Relaxed structures from a DFT study of O3 adsorbed on bare Co(0001)

They can include metastable forms and reference structures, such as a clean host or a free molecule. Learned potentials proposed many of the starting structures, and made any amorphous part.

A slab (Co64O3, net moment 117.7 μB), relaxed in r2SCAN+rVV10 with the first 32 atoms held:
67
Lattice="9.8533 0 0 -4.9267 8.5332 0 0 0 23" pbc="T T F"
Co 0 1.422 5
Co 2.463 1.422 5
Co 4.927 1.422 5
Co 7.39 1.422 5
Co -1.232 3.555 5
Co 1.232 3.555 5
Co 3.695 3.555 5
Co 6.158 3.555 5
Co -2.463 5.689 5
Co 0 5.689 5
Co 2.463 5.689 5
Co 4.927 5.689 5
Co -3.695 7.822 5
Co -1.232 7.822 5
Co 1.232 7.822 5
Co 3.695 7.822 5
Co 1.232 0.711 7.001
Co 3.695 0.711 7.001
Co 6.158 0.711 7.001
Co 8.622 0.711 7.001
Co 0 2.844 7.001
Co 2.463 2.844 7.001
Co 4.927 2.844 7.001
Co 7.39 2.844 7.001
Co -1.232 4.978 7.001
Co 1.232 4.978 7.001
Co 3.695 4.978 7.001
Co 6.158 4.978 7.001
Co -2.463 7.111 7.001
Co 0 7.111 7.001
Co 2.463 7.111 7.001
Co 4.927 7.111 7.001
Co -0.01 1.442 9.045
Co 4.896 1.435 9.027
Co 7.368 1.438 9.03
Co -1.244 3.578 9.045
Co 3.668 3.569 9.04
Co 6.143 3.578 9.03
Co 2.436 5.702 9.04
Co 4.901 5.702 9.02
Co 1.203 7.831 9.03
Co 3.683 7.842 9.027
Co 2.436 1.448 9.084
Co 1.212 3.571 9.05
Co -2.474 5.73 9.103
Co -0.017 5.694 9.086
Co -3.688 7.832 9.1
Co -1.253 7.837 9.108
Co 6.136 0.722 10.949
Co 8.569 0.716 10.95
Co 4.926 2.848 10.941
Co 3.701 5.004 10.938
Co 6.1 4.974 10.95
Co 2.446 7.145 10.942
Co 4.872 7.102 10.949
Co 3.714 0.756 11.047
Co -0.063 2.837 11.032
Co 7.344 2.83 10.951
Co 1.256 5.039 11.048
Co 1.104 0.695 11.054
Co 2.506 2.876 11.051
Co -1.336 4.91 11.061
Co 0.026 7.141 11.053
Co -2.549 7.088 11.321
O 2.421 0.274 12.241
O 1.207 3.566 12.171
O -1.055 6.276 12.245

A slab (Co64O3, net moment 117 μB), relaxed in r2SCAN+rVV10 with the first 32 atoms held:
67
Lattice="9.8533 0 0 -4.9267 8.5332 0 0 0 23" pbc="T T F"
Co 0 1.422 5
Co 2.463 1.422 5
Co 4.927 1.422 5
Co 7.39 1.422 5
Co -1.232 3.555 5
Co 1.232 3.555 5
Co 3.695 3.555 5
Co 6.158 3.555 5
Co -2.463 5.689 5
Co 0 5.689 5
Co 2.463 5.689 5
Co 4.927 5.689 5
Co -3.695 7.822 5
Co -1.232 7.822 5
Co 1.232 7.822 5
Co 3.695 7.822 5
Co 1.232 0.711 7.001
Co 3.695 0.711 7.001
Co 6.158 0.711 7.001
Co 8.622 0.711 7.001
Co 0 2.844 7.001
Co 2.463 2.844 7.001
Co 4.927 2.844 7.001
Co 7.39 2.844 7.001
Co -1.232 4.978 7.001
Co 1.232 4.978 7.001
Co 3.695 4.978 7.001
Co 6.158 4.978 7.001
Co -2.463 7.111 7.001
Co 0 7.111 7.001
Co 2.463 7.111 7.001
Co 4.927 7.111 7.001
Co -0.029 1.426 9.03
Co 2.447 1.429 9.046
Co -1.25 3.563 9.029
Co 1.215 3.569 9.046
Co 3.676 3.564 9.049
Co 6.137 3.565 9.028
Co -2.478 5.703 9.028
Co 4.905 5.697 9.031
Co -3.719 7.834 9.03
Co 4.918 1.418 9.088
Co 7.345 1.424 9.069
Co -0.012 5.706 9.058
Co 2.438 5.712 9.091
Co -1.241 7.835 9.059
Co 1.219 7.834 9.136
Co 3.653 7.813 9.068
Co 8.614 0.724 10.94
Co -0.04 2.831 10.95
Co 2.411 2.829 10.949
Co 7.394 2.883 10.943
Co -1.278 4.97 10.95
Co 6.159 4.997 10.941
Co -2.507 7.1 10.95
Co 4.945 7.118 10.946
Co 1.185 0.706 10.95
Co 3.585 0.711 11.041
Co 4.93 2.924 11.006
Co 1.157 4.91 11.039
Co 3.747 4.965 11.015
Co -0.116 7.064 11.045
Co 6.194 0.78 11.242
Co 2.524 7.133 11.244
O 4.718 1.578 12.196
O 2.471 5.442 12.199
O 1.069 7.74 12.236

A slab (Co64O3, net moment 116.5 μB), relaxed in r2SCAN+rVV10 with the first 32 atoms held:
67
Lattice="9.8533 0 0 -4.9267 8.5332 0 0 0 23" pbc="T T F"
Co 0 1.42 5
Co 2.46 1.42 5
Co 4.93 1.42 5
Co 7.39 1.42 5
Co -1.23 3.56 5
Co 1.23 3.56 5
Co 3.7 3.56 5
Co 6.16 3.56 5
Co -2.46 5.69 5
Co 0 5.69 5
Co 2.46 5.69 5
Co 4.93 5.69 5
Co -3.7 7.82 5
Co -1.23 7.82 5
Co 1.23 7.82 5
Co 3.7 7.82 5
Co 1.23 0.71 7
Co 3.7 0.71 7
Co 6.16 0.71 7
Co 8.62 0.71 7
Co 0 2.84 7
Co 2.46 2.84 7
Co 4.93 2.84 7
Co 7.39 2.84 7
Co -1.23 4.98 7
Co 1.23 4.98 7
Co 3.7 4.98 7
Co 6.16 4.98 7
Co -2.46 7.11 7
Co 0 7.11 7
Co 2.46 7.11 7
Co 4.93 7.11 7
Co -0.033 1.44 9.047
Co 3.659 3.583 9.047
Co 6.128 3.573 9.037
Co -0.042 5.718 9.046
Co 4.885 5.705 9.05
Co 1.185 7.843 9.045
Co 2.442 1.445 9.064
Co 4.869 1.435 9.073
Co 7.348 1.443 9.056
Co -1.271 3.58 9.055
Co 1.193 3.576 9.05
Co -2.503 5.731 9.073
Co 2.421 5.713 9.055
Co -3.726 7.828 9.065
Co 3.658 7.844 9.05
Co -1.301 7.861 9.148
Co 1.214 0.721 10.948
Co 6.135 0.73 10.97
Co 8.598 0.726 10.973
Co -0.026 2.857 10.973
Co 2.437 2.873 10.975
Co 4.903 2.877 10.965
Co 7.359 2.862 10.979
Co -1.26 4.988 10.97
Co 1.201 4.993 10.97
Co 3.662 4.996 10.973
Co 6.118 4.981 10.966
Co -0.017 7.12 10.976
Co 2.434 7.128 10.97
Co 4.888 7.119 10.977
Co 3.696 0.745 11.215
Co -2.493 7.092 11.214
O 3.5 0.747 13.023
O -2.59 7.258 13.024
O -2.067 8.302 13.78

A slab (Co64O3, net moment 104.8 μB), relaxed in rev-vdW-DF2 with the first 32 atoms held:
67
Lattice="9.8918 0 0 -4.9459 8.5665 0 0 0 23.0897" pbc="T T F"
Co 0 1.425 5.019
Co 2.47 1.425 5.019
Co 4.949 1.425 5.019
Co 7.419 1.425 5.019
Co -1.235 3.574 5.019
Co 1.235 3.574 5.019
Co 3.714 3.574 5.019
Co 6.184 3.574 5.019
Co -2.47 5.712 5.019
Co 0 5.712 5.019
Co 2.47 5.712 5.019
Co 4.949 5.712 5.019
Co -3.714 7.851 5.019
Co -1.235 7.851 5.019
Co 1.235 7.851 5.019
Co 3.714 7.851 5.019
Co 1.235 0.713 7.027
Co 3.714 0.713 7.027
Co 6.184 0.713 7.027
Co 8.654 0.713 7.027
Co 0 2.851 7.027
Co 2.47 2.851 7.027
Co 4.949 2.851 7.027
Co 7.419 2.851 7.027
Co -1.235 4.999 7.027
Co 1.235 4.999 7.027
Co 3.714 4.999 7.027
Co 6.184 4.999 7.027
Co -2.47 7.138 7.027
Co 0 7.138 7.027
Co 2.47 7.138 7.027
Co 4.949 7.138 7.027
Co 0.01 1.422 9.062
Co 2.497 1.414 9.077
Co 4.943 1.41 9.074
Co 7.428 1.421 9.065
Co -1.227 3.564 9.063
Co 1.249 3.559 9.064
Co 3.722 3.561 9.058
Co 6.196 3.562 9.057
Co -2.46 5.723 9.074
Co 0.013 5.702 9.06
Co 2.485 5.703 9.062
Co 4.959 5.704 9.061
Co -3.686 7.838 9.078
Co 1.25 7.845 9.06
Co 3.725 7.846 9.065
Co -1.24 7.855 9.11
Co 1.214 0.727 10.991
Co 6.205 0.712 11.002
Co 8.658 0.71 11.005
Co 0.004 2.854 11.005
Co 2.477 2.861 11.003
Co 4.962 2.868 10.993
Co 7.426 2.851 11.005
Co -1.224 4.978 11.001
Co 1.252 4.987 11.004
Co 3.716 4.992 11
Co 6.18 4.976 10.994
Co 0.039 7.116 10.991
Co 2.489 7.13 11.004
Co 4.943 7.132 11.005
Co 3.73 0.718 11.13
Co -2.466 7.118 11.13
O 3.634 0.695 12.968
O -2.494 7.214 12.969
O -1.915 8.245 13.727

A slab (Co64O3, net moment 106.5 μB), relaxed in vdW-DF2 with the first 32 atoms held:
67
Lattice="10.2031 0 0 -5.1016 8.8362 0 0 0 23.8165" pbc="T T F"
Co 0 1.47 5.178
Co 2.547 1.47 5.178
Co 5.105 1.47 5.178
Co 7.652 1.47 5.178
Co -1.274 3.686 5.178
Co 1.274 3.686 5.178
Co 3.831 3.686 5.178
Co 6.379 3.686 5.178
Co -2.547 5.892 5.178
Co 0 5.892 5.178
Co 2.547 5.892 5.178
Co 5.105 5.892 5.178
Co -3.831 8.098 5.178
Co -1.274 8.098 5.178
Co 1.274 8.098 5.178
Co 3.831 8.098 5.178
Co 1.274 0.735 7.249
Co 3.831 0.735 7.249
Co 6.379 0.735 7.249
Co 8.926 0.735 7.249
Co 0 2.941 7.249
Co 2.547 2.941 7.249
Co 5.105 2.941 7.249
Co 7.652 2.941 7.249
Co -1.274 5.157 7.249
Co 1.274 5.157 7.249
Co 3.831 5.157 7.249
Co 6.379 5.157 7.249
Co -2.547 7.362 7.249
Co 0 7.362 7.249
Co 2.547 7.362 7.249
Co 5.105 7.362 7.249
Co 0.014 1.464 9.345
Co 1.292 3.669 9.349
Co 3.844 3.671 9.342
Co 6.397 3.671 9.338
Co 0.017 5.88 9.344
Co 2.567 5.881 9.348
Co 5.119 5.88 9.345
Co 1.293 8.09 9.344
Co 3.846 8.091 9.349
Co 5.098 1.449 9.366
Co 2.583 1.455 9.365
Co 7.666 1.464 9.352
Co -1.261 3.674 9.35
Co -2.533 5.905 9.366
Co -3.795 8.081 9.366
Co -1.281 8.103 9.419
Co 1.256 0.747 11.327
Co 6.41 0.732 11.341
Co 8.938 0.729 11.348
Co 0.011 2.94 11.347
Co 2.56 2.95 11.34
Co 7.664 2.938 11.347
Co 5.124 2.96 11.333
Co -1.256 5.128 11.341
Co 1.295 5.141 11.344
Co 3.836 5.148 11.341
Co 6.375 5.127 11.334
Co 0.049 7.335 11.328
Co 2.572 7.352 11.344
Co 5.102 7.353 11.342
Co 3.861 0.75 11.523
Co -2.545 7.326 11.523
O 3.812 0.695 13.386
O -2.524 7.399 13.386
O -1.924 8.474 14.176

A slab (Co64O3, net moment 104.8 μB), relaxed in rev-vdW-DF2 with the first 32 atoms held:
67
Lattice="9.8918 0 0 -4.9459 8.5665 0 0 0 23.0897" pbc="T T F"
Co 0 1.428 5.019
Co 2.473 1.428 5.019
Co 4.946 1.428 5.019
Co 7.419 1.428 5.019
Co -1.237 3.569 5.019
Co 1.237 3.569 5.019
Co 3.709 3.569 5.019
Co 6.182 3.569 5.019
Co -2.473 5.711 5.019
Co 0 5.711 5.019
Co 2.473 5.711 5.019
Co 4.946 5.711 5.019
Co -3.709 7.853 5.019
Co -1.237 7.853 5.019
Co 1.237 7.853 5.019
Co 3.709 7.853 5.019
Co 1.237 0.714 7.028
Co 3.709 0.714 7.028
Co 6.182 0.714 7.028
Co 8.656 0.714 7.028
Co 0 2.855 7.028
Co 2.473 2.855 7.028
Co 4.946 2.855 7.028
Co 7.419 2.855 7.028
Co -1.237 4.997 7.028
Co 1.237 4.997 7.028
Co 3.709 4.997 7.028
Co 6.182 4.997 7.028
Co -2.473 7.139 7.028
Co 0 7.139 7.028
Co 2.473 7.139 7.028
Co 4.946 7.139 7.028
Co 6.183 3.573 9.042
Co 4.941 5.705 9.049
Co 0.001 1.428 9.063
Co 2.469 1.425 9.071
Co 4.939 1.419 9.054
Co 7.428 1.428 9.067
Co -1.235 3.565 9.053
Co 1.234 3.563 9.101
Co 3.707 3.576 9.081
Co -2.472 5.721 9.065
Co 0.002 5.715 9.056
Co 2.471 5.706 9.081
Co -3.705 7.857 9.076
Co -1.238 7.852 9.058
Co 1.226 7.851 9.051
Co 3.715 7.86 9.053
Co 6.207 0.732 10.976
Co 4.978 2.837 10.976
Co 7.378 2.881 10.985
Co -1.241 4.966 10.972
Co 6.182 4.996 10.984
Co 4.941 7.098 10.975
Co 2.467 7.173 10.971
Co 1.24 0.716 11.055
Co 8.606 0.676 11.076
Co 3.709 0.753 11.057
Co 2.538 2.844 11.076
Co -0.05 2.898 11.069
Co 1.207 5.017 11.089
Co 3.744 5.027 11.113
Co -2.518 7.112 11.073
Co 0.041 7.109 11.064
O -0.037 1.431 12.191
O 2.463 4.289 12.233
O -1.233 7.858 12.173

A slab (Co64O3, net moment 107 μB), relaxed in vdW-DF2 with the first 32 atoms held:
67
Lattice="10.2031 0 0 -5.1016 8.8362 0 0 0 23.8165" pbc="T T F"
Co 0 1.472 5.178
Co 2.55 1.472 5.178
Co 5.102 1.472 5.178
Co 7.652 1.472 5.178
Co -1.276 3.681 5.178
Co 1.276 3.681 5.178
Co 3.826 3.681 5.178
Co 6.377 3.681 5.178
Co -2.55 5.891 5.178
Co 0 5.891 5.178
Co 2.55 5.891 5.178
Co 5.102 5.891 5.178
Co -3.826 8.1 5.178
Co -1.276 8.1 5.178
Co 1.276 8.1 5.178
Co 3.826 8.1 5.178
Co 1.276 0.736 7.25
Co 3.826 0.736 7.25
Co 6.377 0.736 7.25
Co 8.928 0.736 7.25
Co 0 2.945 7.25
Co 2.55 2.945 7.25
Co 5.102 2.945 7.25
Co 7.652 2.945 7.25
Co -1.276 5.155 7.25
Co 1.276 5.155 7.25
Co 3.826 5.155 7.25
Co 6.377 5.155 7.25
Co -2.55 7.363 7.25
Co 0 7.363 7.25
Co 2.55 7.363 7.25
Co 5.102 7.363 7.25
Co 0.006 1.471 9.338
Co 5.096 1.462 9.335
Co -1.268 3.676 9.332
Co 6.383 3.684 9.317
Co 0.008 5.893 9.345
Co 5.098 5.883 9.332
Co -1.274 8.099 9.34
Co 1.266 8.096 9.333
Co 3.836 8.108 9.334
Co 2.552 1.47 9.363
Co 7.669 1.469 9.352
Co 1.276 3.672 9.394
Co 3.826 3.688 9.368
Co -2.548 5.905 9.351
Co 2.552 5.88 9.368
Co -3.816 8.104 9.366
Co 6.411 0.757 11.306
Co 5.147 2.922 11.304
Co 7.607 2.976 11.315
Co -1.283 5.119 11.303
Co 6.381 5.147 11.318
Co 5.103 7.314 11.306
Co 2.546 7.397 11.298
Co 1.294 0.738 11.398
Co 8.867 0.678 11.428
Co 3.838 0.784 11.411
Co 2.648 2.912 11.432
Co -0.064 3.005 11.413
Co 1.229 5.177 11.45
Co -2.611 7.324 11.43
Co 0.061 7.321 11.416
Co 3.893 5.202 11.481
O -0.034 1.478 12.526
O -1.266 8.094 12.519
O 2.55 4.425 12.571
